Relaxed structures: Pm-3m HoHg(111) on R-3 NiTiO3(0001)

1 cell of HoHg(111) on 1 of NiTiO3(0001), with [1-10] along [2-1-10]; the film is strained by −3.0% and −3.0% in the plane and +2.7% along its normal. The learned potential PET-MAD placed the film on the substrate, for up to three pairs of terminations. DFT then relaxed up to 6 Å on each side of the interface, with the rest of the substrate held and the rest of the film rigid, and the same atoms of each slab alone.

The strained slab of Pm-3m HoHg(111) alone (6 Hg and 6 Ho atoms), relaxed in r2SCAN+rVV10:
12
Lattice="5.0184 0 0 2.5092 4.3461 0 0 0 25.6" pbc="T T F"
Ho 5.041 2.897 7.026
Hg 2.524 1.444 7.851
Ho 2.525 4.342 9.062
Hg 5.035 2.895 10.204
Ho 2.513 1.439 11.31
Hg 2.51 4.335 12.325
Ho 5.019 2.886 13.41
Hg 2.508 1.436 14.535
Ho 2.507 4.338 15.635
Hg 5.014 2.889 16.794
Ho 2.509 1.439 17.868
Hg 2.508 4.335 18.803

The interface (6 Hg, 6 Ho, 8 Ni, 24 O and 8 Ti atoms), relaxed in r2SCAN+rVV10:
52
Lattice="5.0184 0 0 2.5092 4.3461 0 0 0 44.8" pbc="T T F"
Ni 2.508 1.449 7.176
O 4.362 1.4 7.531
O 6.643 3.079 7.532
O 4.046 4.214 7.529
Ti 5.017 2.897 8.364
Ti 2.509 4.346 8.868
O 5.737 1.51 9.737
O 3.458 2.97 9.739
O 5.862 4.214 9.739
Ni 2.509 1.449 10.7
Ni 5.018 2.898 11.224
O 1.69 0.142 12.167
O 4.05 1.392 12.167
O 1.787 2.812 12.167
Ti 0 0 12.961
Ti 2.509 1.449 13.578
O 3.477 0.056 14.373
O 0.819 1.306 14.373
O 3.231 2.983 14.373
Ni 5.018 2.897 15.319
Ni 0 0 15.773
O 4.199 1.591 16.719
O 6.56 2.841 16.719
O 4.297 4.26 16.719
Ti 2.509 1.449 17.514
Ti 5.018 2.897 18.13
O 3.231 0.086 18.925
O 0.968 1.505 18.925
O 3.329 2.755 18.925
Ni 0 0 19.868
Ni 2.509 1.45 20.32
O 4.299 1.366 21.283
O 6.708 3.042 21.285
O 4.051 4.29 21.284
Ti 5.02 2.898 22.069
Ti 0.005 0.005 22.671
O 5.729 1.536 23.512
O 3.487 2.97 23.509
O 5.845 4.197 23.513
Ni 2.551 1.426 24.655
Ho 5.013 2.895 25.139
Hg 5.011 0.005 25.966
Hg 2.486 1.423 27.381
Ho 2.511 4.312 28.75
Hg 5.021 2.862 29.839
Ho 2.511 1.413 30.826
Hg 2.511 4.31 31.912
Ho 5.02 2.863 33.009
Hg 2.506 1.414 34.201
Ho 2.505 4.316 35.29
Hg 5.015 2.866 36.592
Ho 2.503 1.417 37.444

The strained slab of Pm-3m HoHg(111) alone (6 Hg and 6 Ho atoms), relaxed in r2SCAN+rVV10:
12
Lattice="5.0184 0 0 2.5092 4.3461 0 0 0 25.6" pbc="T T F"
Hg 2.526 4.313 6.948
Ho 5.027 2.859 7.82
Hg 2.514 1.408 8.846
Ho 2.517 4.308 9.988
Hg 5.025 2.858 11.182
Ho 2.518 1.409 12.188
Hg 2.518 4.307 13.273
Ho 5.026 2.86 14.371
Hg 2.513 1.41 15.563
Ho 2.511 4.312 16.652
Hg 5.021 2.862 17.954
Ho 2.509 1.414 18.806
